Relaxed surfaces of InISn2Te2 (Cmcm)

Miller indices refer to the conventional cell with roughly a = 4.5 Å, b = 12.7 Å, c = 14.0 Å. A slab's termination, or an adsorbate's site, needn't be the most stable one. Unless it was free, the lattice is the bulk crystal's, which may come from another functional.

A (010) slab (4 I, 4 In, 8 Sn and 8 Te atoms), relaxed in r2SCAN+rVV10:
24
Lattice="4.5564 0 0 0 13.953 0 0 0 24.8227" pbc="T T F"
In 0 10.465 7.352
Sn 0 0.996 7.802
Sn 0 5.981 7.802
Te 2.278 8.056 7.89
Te 2.278 12.874 7.89
I 2.278 3.488 7.966
I 0 10.465 10.521
Te 0 1.123 10.705
Te 0 5.854 10.705
Sn 2.278 7.88 10.788
Sn 2.278 13.049 10.788
In 2.278 3.488 11.35
In 2.278 10.465 13.473
Sn 2.278 0.903 14.035
Sn 2.278 6.073 14.035
Te 0 8.099 14.118
Te 0 12.83 14.118
I 0 3.488 14.302
Te 2.278 1.079 16.933
Te 2.278 5.897 16.933
I 2.278 10.465 16.856
Sn 0 7.972 17.021
Sn 0 12.957 17.021
In 0 3.488 17.471
